Relaxed structures from a DFT study of these cases:
- Co on Al's site in Ru2Al3 (I4/mmm)
- Co on Ru's site in Ru2Al3 (I4/mmm)

They can include metastable forms and reference structures, such as a clean host or a free molecule. Learned potentials proposed many of the starting structures, and made any amorphous part.

A periodic cell (Al146CoRu98, net moment 2.9 μB), relaxed in r2SCAN:
245
Lattice="0 0 -14.2891 -10.7692 -10.7692 7.1445 -10.7692 10.7692 7.1445" pbc="T T T"
Ru -1.526 -1.526 -12.79
Ru -1.526 1.526 -12.79
Al -3.073 -3.073 -11.52
Al -3.076 0 -11.517
Al 0 0 -11.513
Al -3.073 3.073 -11.52
Al -4.615 -4.615 -9.916
Al -4.616 -1.54 -9.915
Al -1.54 -1.54 -9.914
Al -4.616 1.54 -9.915
Al -1.54 1.54 -9.914
Al -4.615 4.615 -9.916
Ru -6.154 -6.154 -8.657
Ru -6.154 -3.078 -8.656
Ru -3.077 -3.077 -8.657
Ru -6.154 0 -8.656
Ru -3.076 0 -8.659
Ru 0 0 -8.658
Ru -6.154 3.078 -8.656
Ru -3.077 3.077 -8.657
Ru -6.154 6.154 -8.657
Al -7.693 -7.693 -7.145
Al -7.694 -4.616 -7.145
Al -4.616 -4.616 -7.145
Al -7.693 -1.539 -7.145
Al -4.614 -1.538 -7.145
Al -1.539 -1.539 -7.145
Al -7.693 1.539 -7.145
Al -4.614 1.538 -7.145
Al -1.539 1.539 -7.145
Al -7.694 4.616 -7.145
Al -4.616 4.616 -7.145
Al -7.693 7.693 -7.145
Ru -9.243 -9.243 -5.645
Ru -12.308 -6.155 -5.63
Ru -9.23 -6.155 -5.63
Ru -6.154 -6.154 -5.632
Ru -12.308 -3.08 -5.632
Ru -9.231 -3.08 -5.632
Ru -6.154 -3.078 -5.633
Ru -3.077 -3.077 -5.632
Ru -12.308 0 -5.633
Ru -9.231 0 -5.633
Ru -6.154 0 -5.634
Ru -3.076 0 -5.63
Ru 0 0 -5.632
Ru -12.308 3.08 -5.632
Ru -9.231 3.08 -5.632
Ru -6.154 3.078 -5.633
Ru -3.077 3.077 -5.632
Ru -12.308 6.155 -5.63
Ru -9.23 6.155 -5.63
Ru -6.154 6.154 -5.632
Ru -9.243 9.243 -5.645
Al -10.769 -7.693 -4.373
Al -7.696 -7.696 -4.375
Al -13.847 -4.615 -4.373
Al -10.769 -4.615 -4.372
Al -7.692 -4.615 -4.373
Al -4.615 -4.615 -4.373
Al -13.846 -1.539 -4.374
Al -10.769 -1.539 -4.374
Al -7.692 -1.539 -4.374
Al -4.616 -1.54 -4.374
Al -1.54 -1.54 -4.375
Al -13.846 1.539 -4.374
Al -10.769 1.539 -4.374
Al -7.692 1.539 -4.374
Al -4.616 1.54 -4.374
Al -1.54 1.54 -4.375
Al -13.847 4.615 -4.373
Al -10.769 4.615 -4.372
Al -7.692 4.615 -4.373
Al -4.615 4.615 -4.373
Al -10.769 7.693 -4.373
Al -7.696 7.696 -4.375
Al -9.229 -9.229 -2.77
Al -12.309 -6.153 -2.77
Al -9.229 -6.153 -2.77
Al -6.154 -6.154 -2.771
Al -15.384 -3.078 -2.771
Al -12.308 -3.077 -2.77
Al -9.231 -3.077 -2.77
Al -6.154 -3.078 -2.771
Al -3.073 -3.073 -2.77
Al -15.385 0 -2.772
Al -12.308 0 -2.77
Al -9.231 0 -2.77
Al -6.154 0 -2.772
Al -3.076 0 -2.772
Al 0 0 -2.776
Al -15.384 3.078 -2.771
Al -12.308 3.077 -2.77
Al -9.231 3.077 -2.77
Al -6.154 3.078 -2.771
Al -3.073 3.073 -2.77
Al -12.309 6.153 -2.77
Al -9.229 6.153 -2.77
Al -6.154 6.154 -2.771
Al -9.229 9.229 -2.77
Ru -10.769 -7.693 -1.514
Ru -7.692 -7.692 -1.512
Ru -13.847 -4.615 -1.511
Ru -10.769 -4.616 -1.511
Ru -7.691 -4.615 -1.511
Ru -4.615 -4.615 -1.512
Ru -16.924 -1.539 -1.515
Ru -13.849 -1.538 -1.512
Ru -10.769 -1.538 -1.511
Ru -7.689 -1.538 -1.512
Ru -4.614 -1.539 -1.515
Ru -1.526 -1.526 -1.499
Ru -16.924 1.539 -1.515
Ru -13.849 1.538 -1.512
Ru -10.769 1.538 -1.511
Ru -7.689 1.538 -1.512
Ru -4.614 1.539 -1.515
Ru -1.526 1.526 -1.499
Ru -13.847 4.615 -1.511
Ru -10.769 4.616 -1.511
Ru -7.691 4.615 -1.511
Ru -4.615 4.615 -1.512
Ru -10.769 7.693 -1.514
Ru -7.692 7.692 -1.512
Al -9.23 -9.23 0
Al -12.308 -6.155 0
Al -9.231 -6.155 0
Al -6.154 -6.154 0
Al -15.385 -3.075 0
Al -12.308 -3.076 0
Al -9.23 -3.076 0
Al -6.153 -3.075 0
Al -3.076 -3.076 0
Al -18.454 0 0
Al -15.387 0 0
Al -12.309 0 0
Al -9.229 0 0
Al -6.151 0 0
Al -3.085 0 0
Co 0 0 0
Al -15.385 3.075 0
Al -12.308 3.076 0
Al -9.23 3.076 0
Al -6.153 3.075 0
Al -3.076 3.076 0
Al -12.308 6.155 0
Al -9.231 6.155 0
Al -6.154 6.154 0
Al -9.23 9.23 0
Ru -10.769 -7.693 1.514
Ru -7.692 -7.692 1.512
Ru -13.847 -4.615 1.511
Ru -10.769 -4.616 1.511
Ru -7.691 -4.615 1.511
Ru -4.615 -4.615 1.512
Ru -16.924 -1.539 1.515
Ru -13.849 -1.538 1.512
Ru -10.769 -1.538 1.511
Ru -7.689 -1.538 1.512
Ru -4.614 -1.539 1.515
Ru -16.924 1.539 1.515
Ru -13.849 1.538 1.512
Ru -10.769 1.538 1.511
Ru -7.689 1.538 1.512
Ru -4.614 1.539 1.515
Ru -13.847 4.615 1.511
Ru -10.769 4.616 1.511
Ru -7.691 4.615 1.511
Ru -4.615 4.615 1.512
Ru -10.769 7.693 1.514
Ru -7.692 7.692 1.512
Al -9.229 -9.229 2.77
Al -12.309 -6.153 2.77
Al -9.229 -6.153 2.77
Al -6.154 -6.154 2.771
Al -15.384 -3.078 2.771
Al -12.308 -3.077 2.77
Al -9.231 -3.077 2.77
Al -6.154 -3.078 2.771
Al -18.462 0 2.772
Al -15.385 0 2.772
Al -12.308 0 2.77
Al -9.231 0 2.77
Al -6.154 0 2.772
Al -15.384 3.078 2.771
Al -12.308 3.077 2.77
Al -9.231 3.077 2.77
Al -6.154 3.078 2.771
Al -12.309 6.153 2.77
Al -9.229 6.153 2.77
Al -6.154 6.154 2.771
Al -9.229 9.229 2.77
Al -10.769 -7.693 4.373
Al -7.696 -7.696 4.375
Al -13.847 -4.615 4.373
Al -10.769 -4.615 4.372
Al -7.692 -4.615 4.373
Al -16.922 -1.54 4.374
Al -13.846 -1.539 4.374
Al -10.769 -1.539 4.374
Al -7.692 -1.539 4.374
Al -16.922 1.54 4.374
Al -13.846 1.539 4.374
Al -10.769 1.539 4.374
Al -7.692 1.539 4.374
Al -13.847 4.615 4.373
Al -10.769 4.615 4.372
Al -7.692 4.615 4.373
Al -10.769 7.693 4.373
Al -7.696 7.696 4.375
Ru -9.243 -9.243 5.645
Ru -12.308 -6.155 5.63
Ru -9.23 -6.155 5.63
Ru -15.384 -3.078 5.633
Ru -12.308 -3.08 5.632
Ru -9.231 -3.08 5.632
Ru -18.463 0 5.63
Ru -15.385 0 5.634
Ru -12.308 0 5.633
Ru -9.231 0 5.633
Ru -15.384 3.078 5.633
Ru -12.308 3.08 5.632
Ru -9.231 3.08 5.632
Ru -12.308 6.155 5.63
Ru -9.23 6.155 5.63
Ru -9.243 9.243 5.645
Al -10.769 -7.684 7.145
Al -13.844 -4.616 7.145
Al -10.769 -4.618 7.145
Al -16.924 -1.538 7.145
Al -13.845 -1.539 7.145
Al -10.769 -1.54 7.145
Al -16.924 1.538 7.145
Al -13.845 1.539 7.145
Al -10.769 1.54 7.145
Al -13.844 4.616 7.145
Al -10.769 4.618 7.145
Al -10.769 7.684 7.145
Ru -15.384 -3.078 8.656
Ru -18.463 0 8.659
Ru -15.385 0 8.656
Ru -15.384 3.078 8.656
Al -16.922 -1.54 9.915
Al -16.922 1.54 9.915
Al -18.462 0 11.517

A periodic cell (Al146CoRu98, net moment 2.6 μB), relaxed in r2SCAN:
245
Lattice="0 0 -14.2891 -10.7692 -10.7692 7.1445 -10.7692 10.7692 7.1445" pbc="T T T"
Ru -1.545 -1.532 -12.775
Al -3.078 -3.077 -11.516
Al -3.083 0.006 -11.518
Al 0 0.001 -11.516
Al -3.081 3.08 -11.518
Al -4.619 -4.617 -9.917
Al -4.619 -1.537 -9.917
Al -1.545 -1.532 -9.932
Al -4.621 1.544 -9.916
Al -1.54 1.542 -9.917
Al -4.619 4.618 -9.915
Ru -6.155 -6.156 -8.656
Ru -6.155 -3.077 -8.654
Ru -3.08 -3.077 -8.666
Ru -6.155 0.002 -8.656
Ru -3.081 0.004 -8.66
Ru -6.159 3.082 -8.659
Ru -3.079 3.078 -8.656
Ru -6.159 6.155 -8.655
Al -1.553 -1.524 -7.166
Al -10.769 -10.766 -7.135
Al -7.691 -7.692 -7.144
Al -7.692 -4.616 -7.144
Al -7.692 -1.538 -7.144
Al -4.61 -1.537 -7.144
Al -7.691 1.539 -7.144
Al -4.609 1.532 -7.14
Al -1.54 1.533 -7.144
Al -10.769 4.612 -7.135
Al -7.694 4.617 -7.144
Al -4.615 4.614 -7.144
Al -10.769 7.692 -7.132
Ru -12.309 -9.226 -5.63
Ru -9.229 -9.226 -5.63
Ru -12.309 -6.153 -5.633
Ru -9.229 -6.153 -5.633
Ru -6.149 -6.151 -5.632
Ru -12.308 -3.077 -5.631
Ru -9.23 -3.077 -5.631
Ru -6.152 -3.077 -5.633
Ru -12.309 -0.001 -5.633
Ru -9.229 -0.001 -5.633
Ru -6.149 -0.003 -5.632
Ru -3.061 -0.015 -5.615
Ru -12.309 3.073 -5.63
Ru -9.229 3.073 -5.63
Ru -6.15 3.073 -5.634
Ru -3.074 3.073 -5.632
Ru -12.314 6.147 -5.63
Ru -9.224 6.147 -5.63
Al -10.769 -7.689 -4.373
Al -7.689 -7.689 -4.374
Al -13.848 -4.615 -4.373
Al -10.769 -4.616 -4.373
Al -7.691 -4.615 -4.373
Al -4.611 -4.61 -4.373
Al -13.848 -1.539 -4.373
Al -10.769 -1.538 -4.373
Al -7.691 -1.539 -4.373
Al -4.611 -1.544 -4.373
Al -13.85 1.535 -4.374
Al -10.769 1.535 -4.373
Al -7.689 1.535 -4.374
Al -4.607 1.53 -4.371
Al -1.533 1.534 -4.373
Al -13.852 4.609 -4.373
Al -10.769 4.614 -4.371
Al -7.686 4.609 -4.373
Al -4.612 4.612 -4.374
Al -10.769 7.692 -4.365
Al -7.691 7.692 -4.371
Al -9.229 -9.227 -2.772
Al -12.309 -6.154 -2.77
Al -9.23 -6.154 -2.77
Al -6.151 -6.151 -2.77
Al -15.387 -3.077 -2.768
Al -12.308 -3.077 -2.77
Al -9.23 -3.077 -2.77
Al -6.151 -3.077 -2.768
Al -15.388 -0.002 -2.77
Al -12.309 0 -2.77
Al -9.23 0 -2.77
Al -6.151 -0.002 -2.77
Al -3.057 -0.02 -2.775
Al -15.39 3.071 -2.771
Al -12.309 3.073 -2.772
Al -9.229 3.073 -2.772
Al -6.148 3.071 -2.771
Al -3.074 3.074 -2.77
Al -12.314 6.148 -2.787
Al -9.225 6.148 -2.787
Al -6.15 6.152 -2.772
Ru -10.769 7.692 -1.562
Ru -10.769 -10.766 -1.521
Ru -10.769 -7.691 -1.51
Ru -7.69 -7.691 -1.511
Ru -13.848 -4.615 -1.511
Ru -10.769 -4.615 -1.512
Ru -7.69 -4.615 -1.511
Ru -16.928 -1.54 -1.511
Ru -13.848 -1.539 -1.511
Ru -10.769 -1.539 -1.512
Ru -7.69 -1.539 -1.511
Ru -4.61 -1.54 -1.511
Ru -16.928 1.533 -1.514
Ru -13.848 1.537 -1.511
Ru -10.769 1.538 -1.51
Ru -7.69 1.537 -1.511
Ru -4.61 1.533 -1.514
Ru -1.537 1.533 -1.511
Ru -13.85 4.611 -1.515
Ru -10.769 4.613 -1.521
Ru -7.688 4.611 -1.515
Ru -4.614 4.613 -1.511
Al -12.308 -6.154 0.001
Al -9.23 -6.154 0.001
Al -6.154 -6.155 0
Al -18.458 -3.077 0.01
Al -15.384 -3.077 0.001
Al -12.307 -3.077 0.001
Al -9.231 -3.077 0.001
Al -6.154 -3.077 0.001
Al -3.08 -3.077 0.01
Al -18.463 -0.002 0
Al -15.385 0.001 0
Al -12.308 0 0.001
Al -9.23 0 0.001
Al -6.154 0.001 0
Al -3.075 -0.002 0
Al -15.378 3.083 0.004
Al -12.309 3.083 0.001
Al -9.229 3.083 0.001
Al -6.16 3.083 0.004
Al -3.078 3.077 0
Al -12.322 6.14 -0.022
Al -9.217 6.14 -0.022
Al -15.379 6.153 0.001
Al -6.159 6.153 0.001
Ru -10.769 7.692 1.353
Ru -10.769 -7.695 1.512
Ru -7.695 -7.697 1.513
Ru -16.919 -4.617 1.514
Ru -13.845 -4.617 1.512
Ru -10.769 -4.616 1.513
Ru -7.693 -4.617 1.512
Ru -4.62 -4.617 1.514
Ru -19.994 -1.532 1.514
Ru -16.919 -1.537 1.514
Ru -13.845 -1.537 1.512
Ru -10.769 -1.538 1.513
Ru -7.693 -1.537 1.512
Ru -4.62 -1.537 1.514
Ru -16.919 1.543 1.511
Ru -13.843 1.543 1.513
Ru -10.769 1.541 1.512
Ru -7.695 1.543 1.513
Ru -4.62 1.543 1.511
Ru -13.831 4.631 1.529
Ru -10.769 4.624 1.506
Ru -7.708 4.631 1.529
Ru -4.62 4.618 1.513
Ru -13.838 7.692 1.506
Ru -7.701 7.692 1.506
Ru -10.769 10.761 1.506
Al -9.236 -9.236 2.772
Al -12.307 -6.156 2.771
Al -9.231 -6.156 2.771
Al -6.157 -6.157 2.771
Al -15.381 -3.077 2.771
Al -12.308 -3.077 2.772
Al -9.231 -3.077 2.772
Al -6.157 -3.077 2.771
Al -18.455 0.006 2.771
Al -15.381 0.004 2.771
Al -12.307 0.002 2.771
Al -9.231 0.002 2.771
Al -6.157 0.004 2.771
Al -15.376 3.085 2.773
Al -12.302 3.082 2.772
Al -9.236 3.082 2.772
Al -6.162 3.085 2.773
Al -12.242 6.22 2.772
Al -9.297 6.22 2.772
Al -6.159 6.159 2.772
Al -12.242 9.165 2.772
Al -9.297 9.165 2.772
Co -10.769 7.692 4.3
Al -10.769 -7.695 4.376
Al -7.695 -7.695 4.374
Al -13.846 -4.616 4.375
Al -10.769 -4.616 4.374
Al -7.692 -4.616 4.375
Al -19.994 -1.532 4.357
Al -16.919 -1.537 4.372
Al -13.846 -1.537 4.375
Al -10.769 -1.538 4.374
Al -7.692 -1.537 4.375
Al -16.917 1.544 4.373
Al -13.844 1.542 4.374
Al -10.769 1.541 4.376
Al -7.695 1.542 4.374
Al -13.826 4.635 4.369
Al -10.769 4.628 4.38
Al -7.712 4.635 4.369
Al -13.833 7.692 4.38
Al -7.705 7.692 4.38
Al -10.769 10.757 4.38
Ru -12.307 -6.156 5.633
Ru -9.231 -6.156 5.633
Ru -18.459 -3.077 5.624
Ru -15.384 -3.077 5.635
Ru -12.308 -3.077 5.633
Ru -9.231 -3.077 5.633
Ru -18.457 0.004 5.63
Ru -15.383 0.002 5.633
Ru -12.307 0.002 5.633
Ru -9.231 0.002 5.633
Ru -15.379 3.082 5.63
Ru -12.306 3.082 5.634
Ru -9.232 3.082 5.634
Ru -15.379 6.155 5.634
Ru -12.294 6.168 5.652
Ru -9.245 6.168 5.652
Ru -12.294 9.217 5.652
Ru -9.245 9.217 5.652
Al -10.769 -7.692 7.145
Al -13.846 -4.616 7.145
Al -10.769 -4.615 7.145
Al -19.986 -1.524 7.123
Al -16.929 -1.537 7.145
Al -13.846 -1.538 7.145
Al -10.769 -1.539 7.145
Al -19.999 1.533 7.145
Al -16.93 1.532 7.149
Al -13.847 1.539 7.145
Al -10.769 1.538 7.145
Al -13.844 4.617 7.145
Ru -15.387 -3.077 8.657
Ru -18.477 -0.015 8.674
Ru -15.389 -0.003 8.657
Ru -15.389 3.073 8.655
Al -16.928 -1.544 9.916
Al -16.931 1.53 9.918
Al -18.481 -0.02 11.514
Ru -20.001 1.533 12.778

A periodic cell (Al147CoRu97), relaxed in r2SCAN:
245
Lattice="0 0 -14.2891 -10.7692 -10.7692 7.1445 -10.7692 10.7692 7.1445" pbc="T T T"
Ru -1.539 -1.538 -12.772
Ru -1.539 1.539 -12.776
Al -3.078 -3.077 -11.515
Al -3.078 0.002 -11.516
Al 0 0.001 -11.515
Al -3.078 3.078 -11.518
Al -4.616 -4.615 -9.915
Al -4.616 -1.538 -9.915
Al -4.618 1.541 -9.916
Al -1.538 1.539 -9.915
Al -4.617 4.616 -9.916
Ru -6.154 -6.155 -8.657
Ru -6.153 -3.077 -8.655
Ru -3.075 -3.077 -8.65
Ru -6.154 0.001 -8.657
Ru -3.077 0.001 -8.657
Ru 0 -0.002 -8.65
Ru -6.156 3.079 -8.657
Ru -3.078 3.077 -8.657
Ru -6.157 6.155 -8.658
Al -10.769 -10.767 -7.139
Al -7.692 -7.693 -7.145
Al -7.69 -4.616 -7.145
Al -7.69 -1.538 -7.145
Al -4.612 -1.536 -7.146
Al -7.692 1.539 -7.145
Al -4.613 1.536 -7.144
Al -1.541 1.536 -7.146
Al -10.769 4.613 -7.139
Al -7.691 4.614 -7.142
Al -4.616 4.615 -7.145
Al -10.769 7.692 -7.128
Ru -9.23 -9.23 -5.631
Ru -12.309 -6.153 -5.633
Ru -9.23 -6.153 -5.633
Ru -6.15 -6.152 -5.633
Ru -12.311 -3.077 -5.633
Ru -9.228 -3.077 -5.633
Ru -6.142 -3.077 -5.633
Ru -12.309 -0.001 -5.633
Ru -9.23 -0.001 -5.633
Ru -6.15 -0.002 -5.633
Ru -3.065 -0.012 -5.63
Ru -12.308 3.076 -5.631
Ru -9.23 3.076 -5.631
Ru -6.152 3.075 -5.632
Ru -3.075 3.073 -5.633
Ru -12.308 6.153 -5.627
Ru -9.23 6.153 -5.627
Ru -6.153 6.153 -5.631
Ru -9.23 9.231 -5.627
Al -10.769 -7.691 -4.374
Al -7.691 -7.691 -4.374
Al -13.849 -4.615 -4.374
Al -10.769 -4.615 -4.374
Al -7.689 -4.615 -4.374
Al -13.849 -1.539 -4.374
Al -10.769 -1.539 -4.374
Al -7.689 -1.539 -4.374
Al -4.609 -1.541 -4.373
Al -13.848 1.537 -4.374
Al -10.769 1.537 -4.374
Al -7.691 1.537 -4.374
Al -4.611 1.534 -4.374
Al -1.536 1.532 -4.373
Al -13.848 4.614 -4.371
Al -10.769 4.614 -4.371
Al -7.691 4.614 -4.371
Al -4.614 4.614 -4.374
Al -10.769 7.692 -4.374
Al -7.691 7.692 -4.371
Al -9.231 -9.23 -2.77
Al -12.308 -6.154 -2.771
Al -9.23 -6.154 -2.771
Al -6.152 -6.153 -2.771
Al -15.387 -3.077 -2.771
Al -12.309 -3.077 -2.771
Al -9.23 -3.077 -2.771
Al -6.151 -3.077 -2.771
Al -15.386 -0.001 -2.771
Al -12.308 0 -2.771
Al -9.23 0 -2.771
Al -6.152 -0.001 -2.771
Al -3.07 -0.007 -2.774
Al -15.387 3.075 -2.771
Al -12.308 3.076 -2.77
Al -9.231 3.076 -2.77
Al -6.152 3.075 -2.771
Al -3.076 3.075 -2.771
Al -12.305 6.156 -2.766
Al -9.233 6.156 -2.766
Al -6.153 6.154 -2.77
Al -12.305 9.228 -2.766
Al -9.233 9.228 -2.766
Ru -10.769 -7.694 -1.511
Ru -7.691 -7.692 -1.512
Ru -13.848 -4.615 -1.512
Ru -10.769 -4.616 -1.512
Ru -7.691 -4.615 -1.512
Ru -16.927 -1.539 -1.513
Ru -13.848 -1.539 -1.512
Ru -10.769 -1.538 -1.512
Ru -7.691 -1.539 -1.512
Ru -4.612 -1.539 -1.513
Ru -16.925 1.536 -1.513
Ru -13.847 1.538 -1.512
Ru -10.769 1.54 -1.511
Ru -7.691 1.538 -1.512
Ru -4.613 1.536 -1.513
Ru -1.538 1.535 -1.513
Ru -13.847 4.615 -1.513
Ru -10.769 4.617 -1.506
Ru -7.692 4.615 -1.513
Ru -4.615 4.614 -1.512
Ru -10.769 7.692 -1.47
Ru -7.694 7.692 -1.506
Al -12.308 -6.156 -0.001
Al -9.23 -6.156 -0.001
Al -6.153 -6.154 0
Al -18.459 -3.077 0.005
Al -15.386 -3.077 0
Al -12.308 -3.077 0
Al -9.231 -3.077 0
Al -6.152 -3.077 0
Al -3.079 -3.077 0.005
Al -18.46 0.001 0.002
Al -15.385 0.001 0
Al -12.308 0.002 -0.001
Al -9.23 0.002 -0.001
Al -6.153 0.001 0
Al -3.078 0.001 0.002
Al -15.382 3.079 0.001
Al -12.31 3.08 -0.001
Al -9.228 3.08 -0.001
Al -6.156 3.079 0.001
Al -3.078 3.076 0
Al -15.382 6.151 -0.001
Al -12.302 6.159 -0.002
Al -9.236 6.159 -0.002
Al -6.157 6.151 -0.001
Al -12.302 9.225 -0.002
Al -9.236 9.225 -0.002
Ru -10.769 -7.704 1.511
Ru -7.694 -7.696 1.512
Ru -13.845 -4.617 1.511
Ru -10.769 -4.618 1.512
Ru -7.693 -4.617 1.511
Ru -4.616 -4.616 1.513
Ru -16.922 -1.538 1.513
Ru -13.845 -1.537 1.511
Ru -10.769 -1.536 1.512
Ru -7.693 -1.537 1.511
Ru -4.616 -1.538 1.513
Ru -16.921 1.541 1.512
Ru -13.844 1.543 1.512
Ru -7.694 1.543 1.512
Ru -4.618 1.541 1.512
Ru -10.769 1.55 1.511
Ru -13.834 4.627 1.515
Ru -10.769 4.649 1.51
Ru -7.704 4.627 1.515
Ru -4.619 4.618 1.512
Ru -13.813 7.692 1.51
Co -10.769 7.692 1.499
Ru -7.725 7.692 1.51
Ru -10.769 10.736 1.51
Al -12.307 -6.157 2.77
Al -9.231 -6.157 2.77
Al -6.155 -6.155 2.771
Al -15.383 -3.077 2.771
Al -12.307 -3.077 2.77
Al -9.231 -3.077 2.77
Al -6.155 -3.077 2.771
Al -18.46 0.002 2.773
Al -15.383 0.001 2.771
Al -12.307 0.003 2.77
Al -9.231 0.003 2.77
Al -6.155 0.001 2.771
Al -15.38 3.082 2.77
Al -12.305 3.083 2.771
Al -9.233 3.083 2.771
Al -6.159 3.082 2.77
Al -15.378 6.156 2.771
Al -12.28 6.181 2.765
Al -9.258 6.181 2.765
Al -6.16 6.156 2.771
Al -12.28 9.203 2.765
Al -9.258 9.203 2.765
Al -10.769 -7.695 4.374
Al -7.693 -7.694 4.373
Al -13.846 -4.616 4.374
Al -10.769 -4.616 4.374
Al -7.692 -4.616 4.374
Al -16.922 -1.538 4.374
Al -13.846 -1.538 4.374
Al -10.769 -1.537 4.374
Al -7.692 -1.538 4.374
Al -16.921 1.541 4.373
Al -13.845 1.54 4.373
Al -10.769 1.541 4.374
Al -7.693 1.54 4.373
Al -13.839 4.622 4.37
Al -10.769 4.623 4.378
Al -7.699 4.622 4.37
Al -13.839 7.692 4.378
Al -10.769 7.692 4.423
Al -7.7 7.692 4.378
Al -10.769 10.762 4.378
Ru -12.308 -6.156 5.632
Ru -9.231 -6.156 5.632
Ru -15.386 -3.077 5.634
Ru -12.308 -3.077 5.633
Ru -9.23 -3.077 5.633
Ru -18.461 0.001 5.632
Ru -15.384 0.001 5.633
Ru -12.308 0.002 5.632
Ru -9.231 0.002 5.632
Ru -15.383 3.079 5.632
Ru -12.307 3.081 5.631
Ru -9.232 3.081 5.631
Ru -15.381 6.155 5.631
Ru -12.306 6.155 5.643
Ru -9.232 6.155 5.643
Ru -12.306 9.229 5.643
Ru -9.232 9.229 5.643
Al -10.769 -7.694 7.144
Al -13.848 -4.616 7.144
Al -10.769 -4.616 7.144
Al -16.926 -1.536 7.143
Al -13.848 -1.538 7.144
Al -10.769 -1.538 7.144
Al -19.997 1.536 7.143
Al -16.926 1.536 7.145
Al -13.847 1.539 7.144
Al -10.769 1.54 7.144
Al -13.848 4.614 7.147
Ru -15.396 -3.077 8.656
Ru -18.473 -0.012 8.659
Ru -15.389 -0.002 8.656
Ru -15.387 3.075 8.657
Al -16.929 -1.541 9.916
Al -20.002 1.532 9.916
Al -16.928 1.534 9.915
Al -18.468 -0.007 11.515
Ru -20.001 1.535 12.776
